Relaxed structures from a DFT study of W substituting for Si at the (011) twin boundary in C54 TiSi2

They can include metastable forms and reference structures, such as a clean host or a free molecule. Learned potentials proposed many of the starting structures, and made any amorphous part.

A periodic cell (Si63Ti32W), relaxed in r2SCAN:
96
Lattice="9.5577 0 0 4.7789 8.228 8.5215 4.7789 -8.228 8.5215" pbc="T T T"
Ti 5.984 -2.041 2.123
Si 3.587 -0.704 2.13
Si 8.367 -0.703 2.119
Si 1.196 0.739 2.127
Si 5.974 0.737 2.134
Ti 3.579 2.068 2.147
Si 4.794 -2.768 4.246
Si 9.594 -2.731 4.23
Si 7.18 -1.328 4.248
Si 11.928 -1.356 4.261
Ti 4.778 0.013 4.262
Ti 9.561 0.022 4.257
Si 7.174 1.343 4.263
Si 11.943 1.341 4.263
Si 4.775 2.781 4.275
Si 9.551 2.789 4.26
Ti 11.94 4.117 4.272
Ti 5.971 -6.153 6.389
Si 3.575 -4.824 6.354
Si 8.371 -4.823 6.425
W 10.754 -3.609 6.391
Si 5.972 -3.4 6.391
Ti 8.357 -2.073 6.378
Ti 13.144 -2.073 6.401
Si 10.749 -0.835 6.39
Si 5.973 -0.736 6.39
Si 8.373 0.71 6.391
Si 13.129 0.71 6.39
Ti 5.972 2.049 6.389
Ti 10.751 2.053 6.389
Si 8.362 3.396 6.387
Si 13.14 3.396 6.393
Si 5.972 4.837 6.39
Si 10.751 4.835 6.39
Ti 7.161 -8.222 8.522
Ti 11.943 -8.2 8.518
Si 4.782 -6.895 8.521
Si 9.534 -6.906 8.548
Si 7.156 -5.443 8.536
Si 11.901 -5.394 8.502
Ti 14.33 -4.109 8.527
Si 7.15 -2.768 8.533
Si 9.571 -1.358 8.519
Si 14.321 -1.327 8.532
Ti 7.166 0.012 8.52
Ti 11.94 0.021 8.524
Si 9.557 1.343 8.515
Si 14.328 1.343 8.516
Si 7.167 2.781 8.506
Si 11.949 2.788 8.521
Ti 4.773 4.13 8.512
Ti 9.561 4.118 8.51
Si 7.167 5.453 8.502
Si 11.943 5.459 8.515
Si 9.554 6.901 8.517
Si 14.328 6.908 8.509
Ti 9.518 -4.089 8.609
Si 11.911 -2.73 8.552
Ti 13.133 -6.152 10.639
Si 8.358 -0.703 10.649
Si 5.97 0.738 10.646
Ti 8.364 2.067 10.632
Si 5.97 3.407 10.616
Si 10.761 3.411 10.642
Si 8.386 4.87 10.607
Ti 5.985 6.19 10.615
Si 10.754 -4.822 10.685
Si 15.521 -4.818 10.658
Si 8.336 -3.359 10.695
Si 13.126 -3.373 10.652
Ti 10.737 -2.036 10.685
Ti 15.517 -2.041 10.655
Si 13.136 -0.702 10.661
Si 10.746 0.74 10.652
Ti 13.148 2.077 10.661
Si 13.152 4.856 10.65
Ti 7.205 4.139 12.694
Ti 11.95 -4.098 12.792
Si 9.555 -2.776 12.799
Si 14.338 -2.768 12.785
Si 11.951 -1.321 12.793
Si 16.725 -1.329 12.784
Ti 9.562 0.005 12.78
Ti 14.337 0.028 12.785
Si 7.19 1.322 12.753
Si 11.941 1.333 12.779
Si 9.566 2.784 12.764
Si 14.378 2.834 12.799
Ti 11.951 4.117 12.777
Ti 13.142 -2.056 14.911
Ti 17.916 -2.057 14.911
Si 10.75 -0.716 14.911
Si 15.531 -0.741 14.911
Si 8.378 0.741 14.906
Si 13.123 0.741 14.917
Ti 15.53 1.978 14.91

A periodic cell (Si127Ti64W), relaxed in r2SCAN with the first 40 atoms held:
192
Lattice="9.5577 5.9227 0 -9.5577 5.9227 0 0 0 23.9105" pbc="T T T"
Ti -0.637 1.711 0
Ti -4.143 4.672 0
Ti 0.637 4.673 0
Ti 5.416 4.672 0
Ti -5.416 7.634 0
Ti -0.637 7.634 0
Ti 4.142 7.634 0
Ti 0.637 10.595 0
Si -3 2.649 1.154
Si 1.779 2.649 1.154
Si -6.558 5.611 1.154
Si -1.779 5.611 1.154
Si 3 5.611 1.154
Si 7.779 5.611 1.154
Si -3 8.572 1.154
Si 1.779 8.572 1.154
Si 0.604 0.649 1.992
Si -5.383 3.61 1.992
Si -0.604 3.61 1.992
Si 4.175 3.611 1.992
Si -4.175 6.572 1.992
Si 0.604 6.572 1.992
Si 5.383 6.572 1.992
Si -0.604 9.533 1.992
Si 0.604 0.649 21.918
Si -5.383 3.61 21.918
Si -0.604 3.61 21.918
Si 4.175 3.611 21.918
Si -4.175 6.572 21.918
Si 0.604 6.572 21.918
Si 5.383 6.572 21.918
Si -0.604 9.533 21.918
Si -3 2.649 22.756
Si 1.779 2.649 22.756
Si -6.558 5.611 22.756
Si -1.779 5.611 22.756
Si 3 5.611 22.756
Si 7.779 5.611 22.756
Si -3 8.572 22.756
Si 1.779 8.572 22.756
Ti -1.778 1.574 3.022
Ti -3.005 4.535 3.018
Ti 1.776 4.536 3.03
Ti 6.555 4.537 3.024
Ti -6.561 7.497 3.029
Ti -1.781 7.497 3.024
Ti 2.996 7.499 3.027
Ti 1.773 10.454 3.023
Si 0.589 2.502 3.972
Si -5.375 5.465 3.967
Si -0.596 5.468 3.975
Si 4.186 5.47 3.966
Si -4.197 8.433 3.975
Si 0.579 8.428 3.983
Si 5.364 8.434 3.97
Si -0.589 11.389 3.978
Si -1.79 3.511 4.998
Si 2.987 3.52 5.028
Si -7.781 6.474 5.024
Si -3.004 6.476 5.01
Si 1.782 6.481 5.022
Si 6.559 6.491 5.008
Si -1.796 9.447 5.017
Si 2.981 9.447 5.02
Ti -0.594 1.484 5.968
Ti -4.197 4.44 5.966
Ti 0.594 4.434 5.968
Ti 5.368 4.455 5.967
Ti -5.391 7.389 5.963
Ti -0.608 7.406 5.989
Ti 4.173 7.412 5.962
Ti 0.577 10.357 6.003
Si -2.991 2.418 6.912
Si 1.782 2.386 6.926
Si -1.798 5.319 6.887
Si -6.583 5.353 6.937
Si 2.986 5.368 6.928
Si 7.768 5.389 6.908
Si -3.03 8.306 6.87
Si 1.791 8.313 6.919
Si 0.561 0.443 7.988
Si -5.373 3.416 7.983
Si -0.583 3.418 7.969
Si 4.181 3.413 7.964
Si -4.224 6.375 7.977
Si 0.613 6.366 7.976
Si 5.352 6.429 7.955
Si -0.666 9.341 8.012
Ti -1.787 7.191 8.806
Ti -1.793 1.412 8.912
Ti 1.792 4.325 8.924
Ti -3.004 4.357 8.938
Ti 6.515 4.417 8.861
Ti -6.557 7.305 8.939
Ti 2.977 7.312 8.944
Ti 1.769 10.252 8.925
Si -4.148 8.249 9.937
Si 0.598 2.309 9.962
Si -0.576 5.216 9.966
Si -5.391 5.259 9.969
Si 4.189 5.272 9.95
Si 0.616 8.138 9.968
Si 5.391 8.218 9.97
Si -0.625 11.248 9.966
W -1.721 9.038 10.635
Si -1.788 3.264 10.815
Si 3.026 3.27 10.806
Si -7.801 6.223 10.795
Si 1.801 6.18 10.827
Si 6.62 6.175 10.806
Si -2.923 6.271 10.826
Si 2.99 9.193 10.817
Ti -0.627 1.258 11.976
Ti -4.137 4.219 11.956
Ti 0.645 4.174 11.982
Ti 5.447 4.17 11.963
Ti -0.613 7.095 12.031
Ti -5.405 7.152 11.964
Ti 4.15 7.157 11.964
Ti 0.599 10.131 11.965
Si -1.779 3.266 13.122
Si 3.011 3.253 13.121
Si -7.778 6.219 13.113
Si -2.991 6.22 13.142
Si 1.797 6.208 13.135
Si 6.561 6.224 13.119
Si -1.783 9.182 13.08
Si 3.003 9.177 13.123
Si 0.612 2.291 13.973
Si -0.587 5.234 13.997
Si -5.379 5.254 13.958
Si 4.186 5.253 13.964
Si -4.165 8.217 13.971
Si 0.612 8.223 13.988
Si 5.39 8.224 13.954
Si -0.603 11.184 13.978
Ti -1.774 1.382 14.995
Ti -2.993 4.33 15.003
Ti 1.793 4.326 14.999
Ti 6.571 4.333 14.992
Ti -6.55 7.294 14.988
Ti -1.763 7.291 15.009
Ti 3.011 7.301 14.994
Ti 1.789 10.258 15
Si 0.594 0.439 15.947
Si -5.362 3.406 15.946
Si 4.201 3.401 15.944
Si -4.18 6.368 15.944
Si 0.607 6.363 15.949
Si 5.378 6.367 15.943
Si -0.581 3.4 15.955
Si -0.582 9.329 15.951
Si -2.985 2.395 16.989
Si 1.796 2.391 16.986
Si -6.559 5.352 16.991
Si -1.779 5.354 16.992
Si 3.001 5.351 16.99
Si 7.776 5.356 16.989
Si -2.984 8.316 16.987
Si 1.797 8.316 16.992
Ti -0.588 1.469 17.945
Ti -4.176 4.437 17.94
Ti 0.605 4.433 17.945
Ti 5.383 4.436 17.938
Ti -5.368 7.392 17.942
Ti -0.589 7.394 17.943
Ti 4.189 7.393 17.943
Ti 0.604 10.359 17.943
Si -1.781 3.51 18.898
Si 2.999 3.512 18.895
Si -7.765 6.478 18.894
Si -2.986 6.477 18.893
Si 1.794 6.478 18.892
Si 6.572 6.476 18.893
Si -1.781 9.437 18.895
Si 2.998 9.435 18.898
Si 0.595 2.501 19.938
Si -5.364 5.465 19.936
Si -0.587 5.465 19.935
Si 4.194 5.464 19.935
Si -4.185 8.428 19.935
Si 0.594 8.426 19.937
Si 5.373 8.425 19.938
Si -0.587 11.387 19.936
Ti -1.775 1.572 20.886
Ti -2.998 4.532 20.887
Ti 1.781 4.532 20.886
Ti 6.56 4.532 20.887
Ti -6.554 7.495 20.886
Ti -1.775 7.495 20.887
Ti 3.004 7.495 20.886
Ti 1.781 10.455 20.888

A periodic cell (Si127Ti64W), relaxed in r2SCAN with the first 40 atoms held:
192
Lattice="9.5577 5.9227 0 -9.5577 5.9227 0 0 0 23.9105" pbc="T T T"
Ti -0.637 1.711 0
Ti -4.143 4.672 0
Ti 0.637 4.673 0
Ti 5.416 4.672 0
Ti -5.416 7.634 0
Ti -0.637 7.634 0
Ti 4.142 7.634 0
Ti 0.637 10.595 0
Si -3 2.649 1.154
Si 1.779 2.649 1.154
Si -6.558 5.611 1.154
Si -1.779 5.611 1.154
Si 3 5.611 1.154
Si 7.779 5.611 1.154
Si -3 8.572 1.154
Si 1.779 8.572 1.154
Si 0.604 0.649 1.992
Si -5.383 3.61 1.992
Si -0.604 3.61 1.992
Si 4.175 3.611 1.992
Si -4.175 6.572 1.992
Si 0.604 6.572 1.992
Si 5.383 6.572 1.992
Si -0.604 9.533 1.992
Si 0.604 0.649 21.918
Si -5.383 3.61 21.918
Si -0.604 3.61 21.918
Si 4.175 3.611 21.918
Si -4.175 6.572 21.918
Si 0.604 6.572 21.918
Si 5.383 6.572 21.918
Si -0.604 9.533 21.918
Si -3 2.649 22.756
Si 1.779 2.649 22.756
Si -6.558 5.611 22.756
Si -1.779 5.611 22.756
Si 3 5.611 22.756
Si 7.779 5.611 22.756
Si -3 8.572 22.756
Si 1.779 8.572 22.756
Ti -1.776 1.578 3.023
Ti -3.001 4.536 3.023
Ti 1.776 4.536 3.024
Ti 6.558 4.538 3.025
Ti -6.557 7.496 3.028
Ti -1.779 7.498 3.028
Ti 2.998 7.504 3.026
Ti 1.778 10.457 3.025
Si 0.59 2.51 3.977
Si -5.369 5.462 3.974
Si -0.589 5.471 3.978
Si 4.183 5.476 3.962
Si -4.186 8.427 3.973
Si 0.585 8.431 3.98
Si 5.367 8.437 3.972
Si -0.59 11.39 3.976
Si -1.791 3.523 5.016
Si 2.994 3.526 5.008
Si -7.771 6.477 5.023
Si -2.99 6.475 5.016
Si 1.779 6.487 5.015
Si 6.567 6.498 5.007
Si -1.788 9.439 5.019
Si 2.987 9.444 5.022
Ti 5.38 4.46 5.941
Ti -0.595 1.487 5.971
Ti -4.188 4.45 5.985
Ti 0.596 4.448 5.976
Ti -5.377 7.391 5.961
Ti -0.603 7.402 5.981
Ti 4.176 7.403 5.96
Ti 0.597 10.358 5.975
Si -2.992 2.405 6.92
Si 1.791 2.416 6.916
Si -6.567 5.359 6.937
Si -1.802 5.368 6.942
Si 2.984 5.365 6.928
Si 7.783 5.372 6.883
Si 1.787 8.312 6.938
Si -3.024 8.345 6.963
Si 4.183 3.421 7.903
Si 5.356 6.393 7.948
Si 0.6 0.46 7.971
Si -5.38 3.399 7.972
Si -0.594 3.416 7.972
Si -4.191 6.409 8.023
Si 0.57 6.37 7.994
Si -0.588 9.343 7.978
Ti -1.78 1.38 8.916
Ti -3.004 4.32 8.926
Ti 1.768 4.347 8.937
Ti 6.588 4.397 8.867
Ti -6.578 7.311 8.914
Ti 3.001 7.277 8.931
Ti 1.778 10.259 8.935
Ti -1.789 7.296 8.956
Si 4.213 5.196 9.94
Si 0.602 2.294 9.971
Si -0.627 5.249 9.988
Si -5.365 5.276 9.988
Si 0.583 8.236 9.98
Si 5.37 8.209 9.959
W -4.22 8.308 9.975
Si -0.614 11.172 9.961
Si -1.793 3.244 10.812
Si 3.002 3.22 10.827
Si -7.784 6.212 10.819
Si -3.054 6.19 10.829
Si 1.761 6.23 10.81
Si 6.563 6.237 10.814
Si -1.85 9.179 10.803
Si 2.996 9.172 10.808
Ti -0.633 1.235 11.967
Ti -4.152 4.147 11.982
Ti 0.638 4.189 11.961
Ti 5.422 4.175 11.981
Ti -5.418 7.088 12.01
Ti 4.14 7.139 11.956
Ti -0.637 7.151 11.975
Ti 0.622 10.113 11.965
Si -1.786 3.254 13.119
Si 3.014 3.252 13.149
Si -7.803 6.213 13.132
Si -3.008 6.182 13.138
Si 1.774 6.216 13.116
Si 6.565 6.225 13.124
Si -1.753 9.2 13.129
Si 2.985 9.165 13.115
Si 0.6 2.297 13.964
Si -5.384 5.222 13.985
Si -0.604 5.249 13.963
Si 4.166 5.261 13.974
Si -4.172 8.199 13.994
Si 0.598 8.214 13.965
Si 5.369 8.203 13.966
Si -0.603 11.184 13.966
Ti -1.781 1.373 14.999
Ti -3.004 4.313 15.005
Ti 1.774 4.332 14.997
Ti 6.555 4.328 15
Ti -6.562 7.28 15.005
Ti -1.782 7.296 14.984
Ti 2.993 7.292 14.997
Ti 1.777 10.249 14.997
Si 0.591 0.437 15.95
Si -0.593 3.401 15.947
Si 4.181 3.395 15.948
Si -4.187 6.354 15.948
Si 0.585 6.364 15.945
Si -0.593 9.322 15.948
Si -5.373 3.391 15.954
Si 5.366 6.358 15.951
Si -2.996 2.387 16.991
Si 1.784 2.388 16.99
Si -6.568 5.345 16.994
Si -1.789 5.349 16.99
Si 2.987 5.348 16.99
Si 7.768 5.347 16.99
Si -2.99 8.31 16.988
Si 1.785 8.311 16.991
Ti -0.599 1.464 17.943
Ti -4.184 4.431 17.942
Ti 0.595 4.434 17.939
Ti 5.373 4.43 17.938
Ti -5.376 7.389 17.942
Ti -0.598 7.389 17.945
Ti 4.18 7.387 17.946
Ti 0.594 10.355 17.941
Si -1.788 3.51 18.895
Si 2.99 3.51 18.895
Si -7.771 6.473 18.894
Si -2.992 6.473 18.894
Si 1.785 6.473 18.895
Si 6.564 6.471 18.895
Si -1.788 9.434 18.895
Si 2.991 9.431 18.898
Si 0.588 2.501 19.936
Si -5.37 5.461 19.937
Si -0.591 5.462 19.936
Si 4.188 5.46 19.937
Si -4.189 8.423 19.936
Si 0.589 8.424 19.937
Si 5.369 8.423 19.937
Si -0.591 11.385 19.937
Ti -1.778 1.571 20.886
Ti -3.001 4.53 20.888
Ti 1.778 4.53 20.887
Ti 6.556 4.53 20.888
Ti -6.557 7.494 20.885
Ti -1.778 7.493 20.885
Ti 3.001 7.494 20.886
Ti 1.777 10.453 20.888

A slab (Si127Ti64W), relaxed in r2SCAN with the first 40 atoms held:
192
Lattice="9.5577 5.9227 0 -9.5577 5.9227 0 0 0 36.36" pbc="T T F"
Si 0.636 0.672 14.702
Si -5.349 3.63 14.705
Si -0.57 3.63 14.705
Si 4.209 3.63 14.705
Si -4.143 6.595 14.702
Si 0.636 6.595 14.702
Si 5.415 6.595 14.702
Si -0.57 9.553 14.705
Si -2.964 2.669 15.547
Si 1.815 2.669 15.547
Si -6.527 5.633 15.548
Si -1.748 5.633 15.548
Si 3.031 5.633 15.548
Si 7.81 5.633 15.548
Si -2.964 8.592 15.547
Si 1.815 8.592 15.547
Ti -0.604 1.732 16.701
Ti -4.108 4.691 16.7
Ti 0.671 4.692 16.7
Ti 5.45 4.691 16.7
Ti -5.383 7.656 16.701
Ti -0.604 7.655 16.701
Ti 4.175 7.655 16.701
Ti 0.671 10.614 16.7
Si -2.963 2.673 17.856
Si 1.816 2.673 17.856
Si -6.526 5.635 17.856
Si -1.747 5.635 17.856
Si 3.032 5.635 17.856
Si 7.811 5.635 17.856
Si -2.963 8.596 17.856
Si 1.816 8.596 17.856
Si 0.637 0.671 18.694
Si -5.348 3.632 18.695
Si -0.569 3.632 18.695
Si 4.21 3.632 18.695
Si -4.142 6.594 18.694
Si 0.637 6.594 18.694
Si 5.416 6.594 18.694
Si -0.569 9.555 18.695
Si -0.214 3.078 6.498
Si 4.564 3.079 6.498
Si -0.214 9.001 6.499
Si 4.566 9 6.499
Si -5.43 5.34 6.906
Si -0.651 5.34 6.906
Si 4.128 5.341 6.906
Si -0.651 11.263 6.906
Ti -2.95 4.285 7.747
Ti 1.829 4.286 7.746
Ti 6.607 4.286 7.747
Ti 1.828 10.209 7.747
Ti -1.768 1.413 7.801
Ti -6.546 7.336 7.801
Ti -1.767 7.336 7.801
Ti 3.011 7.336 7.801
Si -8.889 6.335 8.734
Si -4.11 6.334 8.734
Si 0.668 6.335 8.734
Si 5.447 6.335 8.734
Si -5.333 3.397 8.818
Si -0.554 3.397 8.818
Si 4.225 3.397 8.818
Si -0.554 9.319 8.818
Si -2.967 2.44 9.727
Si 1.812 2.441 9.727
Si -6.502 5.354 9.726
Si -1.723 5.354 9.726
Si 3.056 5.354 9.726
Si 7.835 5.354 9.726
Si -2.967 8.363 9.727
Si 1.812 8.363 9.727
Ti -0.564 1.477 10.703
Ti -4.131 4.471 10.728
Ti 0.648 4.471 10.728
Ti 5.426 4.47 10.729
Ti -5.343 7.4 10.703
Ti -0.564 7.4 10.704
Ti 4.215 7.4 10.704
Ti 0.648 10.394 10.728
Si -1.752 3.527 11.686
Si 3.026 3.527 11.686
Si -7.726 6.507 11.668
Si -2.947 6.507 11.668
Si 1.831 6.507 11.668
Si 6.61 6.507 11.668
Si -1.752 9.45 11.686
Si 3.026 9.45 11.686
Si 0.622 2.517 12.719
Si -5.333 5.481 12.723
Si -0.554 5.48 12.723
Si 4.224 5.48 12.723
Si -4.157 8.44 12.719
Si 0.621 8.44 12.719
Si 5.401 8.44 12.719
Si -0.554 11.403 12.723
Ti -1.749 1.593 13.671
Ti -2.965 4.554 13.672
Ti 1.814 4.554 13.672
Ti 6.593 4.554 13.672
Ti -6.528 7.516 13.671
Ti -1.749 7.516 13.671
Ti 3.03 7.516 13.671
Ti 1.814 10.476 13.672
Ti -1.743 1.595 19.725
Ti -2.966 4.557 19.728
Ti 1.813 4.554 19.732
Ti 6.589 4.555 19.725
Ti -6.523 7.515 19.726
Ti -1.747 7.517 19.732
Ti 3.034 7.52 19.731
Ti 1.815 10.478 19.727
Si 0.624 2.525 20.68
Si -5.329 5.489 20.69
Si -0.555 5.488 20.682
Si 4.22 5.483 20.677
Si -4.162 8.445 20.686
Si 0.625 8.453 20.678
Si 5.404 8.454 20.685
Si -0.555 11.412 20.677
Si -1.758 3.538 21.723
Si 3.029 3.529 21.728
Si -7.731 6.501 21.724
Si -2.957 6.505 21.733
Si 1.819 6.499 21.724
Si 6.594 6.491 21.705
Si -1.759 9.466 21.72
Si 3.024 9.465 21.727
Ti -0.564 1.496 22.672
Ti -4.151 4.468 22.708
Ti 0.632 4.456 22.678
Ti 5.402 4.456 22.676
Ti -5.328 7.412 22.716
Ti -0.564 7.427 22.669
Ti 4.212 7.413 22.672
Ti 0.629 10.39 22.677
Si -2.961 2.395 23.61
Si 1.829 2.416 23.64
Si -6.547 5.371 23.633
Si -1.742 5.384 23.629
Si 3.019 5.373 23.634
Si 7.792 5.388 23.622
Si -2.955 8.349 23.636
Si 1.817 8.343 23.632
Si 0.625 0.456 24.67
Si -5.365 3.426 24.694
Si -0.544 3.429 24.681
Si 4.234 3.43 24.695
Si 0.608 6.393 24.677
Si 5.396 6.367 24.657
Si -0.568 9.38 24.667
Si -4.102 6.376 24.764
Ti -1.756 1.41 25.633
Ti -2.961 4.237 25.597
Ti 1.806 4.351 25.637
Ti 6.603 4.36 25.636
Ti -6.528 7.316 25.629
Ti 3 7.313 25.635
Ti -1.747 7.383 25.648
Ti 1.826 10.262 25.652
Si 0.664 2.31 26.635
Si -0.631 5.291 26.598
Si 4.194 5.292 26.643
Si 5.385 8.184 26.613
Si -0.587 11.213 26.603
Si -5.377 5.208 26.691
Si -4.094 8.294 26.672
Si 0.617 8.252 26.659
W -3.073 6.04 27.539
Si -7.744 6.242 27.53
Si 1.773 6.268 27.537
Si 3.031 3.315 27.588
Si 6.584 6.227 27.557
Si 2.973 9.166 27.641
Si -1.79 3.297 27.739
Si -1.79 9.253 27.723
Ti -5.421 7.207 28.546
Ti -0.515 1.203 28.605
Ti 0.547 4.291 28.616
Ti -0.599 7.119 28.635
Ti 4.148 7.162 28.564
Ti 0.537 10.243 28.619
Ti -4.201 4.023 28.713
Ti 5.38 4.283 28.654
Si -3.05 7.857 29.309
Si 1.768 2.307 29.442
Si -2.929 1.869 29.498
Si -1.863 4.937 29.54
Si 1.661 8.207 29.496
Si 7.49 5.387 29.634
Si 2.209 5.934 29.834
Si -7.377 5.963 29.849

A slab (Si127Ti64W), relaxed in r2SCAN with the first 40 atoms held:
192
Lattice="9.5577 5.9227 0 -9.5577 5.9227 0 0 0 36.36" pbc="T T F"
Si 0.636 0.672 14.702
Si -5.349 3.63 14.705
Si -0.57 3.63 14.705
Si 4.209 3.63 14.705
Si -4.143 6.595 14.702
Si 0.636 6.595 14.702
Si 5.415 6.595 14.702
Si -0.57 9.553 14.705
Si -2.964 2.669 15.547
Si 1.815 2.669 15.547
Si -6.527 5.633 15.548
Si -1.748 5.633 15.548
Si 3.031 5.633 15.548
Si 7.81 5.633 15.548
Si -2.964 8.592 15.547
Si 1.815 8.592 15.547
Ti -0.604 1.732 16.701
Ti -4.108 4.691 16.7
Ti 0.671 4.692 16.7
Ti 5.45 4.691 16.7
Ti -5.383 7.656 16.701
Ti -0.604 7.655 16.701
Ti 4.175 7.655 16.701
Ti 0.671 10.614 16.7
Si -2.963 2.673 17.856
Si 1.816 2.673 17.856
Si -6.526 5.635 17.856
Si -1.747 5.635 17.856
Si 3.032 5.635 17.856
Si 7.811 5.635 17.856
Si -2.963 8.596 17.856
Si 1.816 8.596 17.856
Si 0.637 0.671 18.694
Si -5.348 3.632 18.695
Si -0.569 3.632 18.695
Si 4.21 3.632 18.695
Si -4.142 6.594 18.694
Si 0.637 6.594 18.694
Si 5.416 6.594 18.694
Si -0.569 9.555 18.695
Si -0.215 3.079 6.498
Si 4.565 3.078 6.499
Si -0.213 9 6.499
Si 4.565 9 6.498
Si -5.43 5.34 6.906
Si -0.651 5.341 6.906
Si 4.128 5.34 6.906
Si -0.651 11.262 6.906
Ti -2.95 4.286 7.746
Ti 1.828 4.285 7.747
Ti 6.607 4.286 7.747
Ti 1.829 10.208 7.746
Ti -1.767 1.413 7.801
Ti -6.546 7.336 7.801
Ti -1.768 7.336 7.801
Ti 3.011 7.336 7.801
Si -8.889 6.334 8.734
Si -4.111 6.335 8.734
Si 0.668 6.335 8.734
Si 5.447 6.335 8.734
Si -5.332 3.397 8.818
Si -0.554 3.397 8.818
Si 4.225 3.397 8.818
Si -0.554 9.319 8.818
Si -2.967 2.44 9.727
Si 1.812 2.44 9.727
Si -6.502 5.354 9.726
Si -1.723 5.354 9.726
Si 3.056 5.354 9.726
Si 7.835 5.354 9.726
Si -2.967 8.363 9.727
Si 1.812 8.363 9.727
Ti -0.564 1.477 10.703
Ti -4.131 4.471 10.728
Ti 0.648 4.47 10.729
Ti 5.426 4.471 10.728
Ti -5.343 7.4 10.703
Ti -0.564 7.4 10.703
Ti 4.215 7.4 10.703
Ti 0.648 10.393 10.728
Si -1.753 3.527 11.686
Si 3.026 3.527 11.686
Si -7.726 6.507 11.668
Si -2.947 6.507 11.668
Si 1.831 6.507 11.668
Si 6.61 6.507 11.668
Si -1.753 9.45 11.686
Si 3.026 9.45 11.686
Si 0.622 2.517 12.719
Si -5.333 5.48 12.723
Si -0.554 5.48 12.723
Si 4.225 5.481 12.723
Si -4.157 8.44 12.719
Si 0.622 8.44 12.719
Si 5.4 8.44 12.719
Si -0.554 11.403 12.723
Ti -1.749 1.593 13.671
Ti -2.965 4.554 13.672
Ti 1.814 4.554 13.672
Ti 6.593 4.554 13.672
Ti -6.528 7.516 13.671
Ti -1.749 7.515 13.671
Ti 3.03 7.516 13.671
Ti 1.814 10.476 13.672
Ti -1.745 1.593 19.726
Ti -2.967 4.554 19.731
Ti 1.81 4.555 19.725
Ti 6.593 4.556 19.727
Ti -6.526 7.518 19.732
Ti -1.745 7.52 19.731
Ti 3.035 7.518 19.725
Ti 1.812 10.48 19.728
Si 0.616 2.523 20.686
Si -5.335 5.488 20.682
Si -0.56 5.483 20.677
Si 4.224 5.489 20.677
Si 5.402 8.448 20.68
Si -4.155 8.454 20.678
Si 0.625 8.454 20.685
Si -0.551 11.412 20.69
Si -1.752 3.53 21.728
Si 3.019 3.543 21.721
Si -7.738 6.505 21.733
Si -2.961 6.499 21.724
Si 1.814 6.491 21.705
Si 6.604 6.502 21.724
Si -1.756 9.466 21.727
Si 3.02 9.461 21.723
Ti -0.551 1.489 22.717
Ti -4.149 4.456 22.678
Ti 0.621 4.457 22.676
Ti 5.407 4.468 22.677
Ti -5.345 7.427 22.669
Ti -0.569 7.413 22.671
Ti 4.214 7.419 22.672
Ti 0.627 10.391 22.708
Si -2.952 2.416 23.639
Si 1.821 2.427 23.635
Si -6.523 5.385 23.629
Si -1.762 5.374 23.635
Si 3.011 5.389 23.622
Si 7.788 5.371 23.634
Si -2.964 8.343 23.632
Si 1.816 8.317 23.61
Si -5.325 3.429 24.681
Si -0.548 3.43 24.695
Si 4.209 3.458 24.666
Si -4.173 6.393 24.677
Si 0.614 6.368 24.657
Si 5.402 6.38 24.67
Si -0.588 9.349 24.694
Si 0.675 0.453 24.765
Ti -1.752 1.394 25.63
Ti -2.975 4.352 25.638
Ti 1.822 4.361 25.636
Ti -1.781 7.314 25.635
Ti 3.02 7.333 25.634
Ti -6.528 7.386 25.648
Ti 1.816 10.159 25.596
Ti 6.602 4.34 25.652
Si -5.413 5.292 26.598
Si -0.588 5.293 26.645
Si 4.189 5.292 26.603
Si 0.603 8.184 26.613
Si 5.439 8.234 26.636
Si 0.681 2.373 26.671
Si -4.164 8.253 26.658
Si -0.603 11.131 26.691
W -7.857 6.042 27.535
Si 6.588 6.243 27.529
Si -3.008 6.269 27.536
Si -1.751 3.317 27.589
Si 1.803 6.226 27.558
Si -1.808 9.167 27.642
Si 2.985 3.331 27.723
Si 2.986 9.222 27.742
Ti -0.646 1.286 28.545
Ti -4.236 4.294 28.616
Ti 5.312 4.32 28.618
Ti -5.38 7.122 28.633
Ti 4.26 7.127 28.605
Ti -0.634 7.162 28.564
Ti 0.598 4.282 28.654
Ti 0.574 9.95 28.713
Si 1.727 1.931 29.31
Si -3.015 2.309 29.442
Si -6.646 4.946 29.539
Si 1.843 7.791 29.499
Si -3.119 8.208 29.496
Si 2.708 5.387 29.634
Si -2.573 5.936 29.834
Si 6.953 5.965 29.848
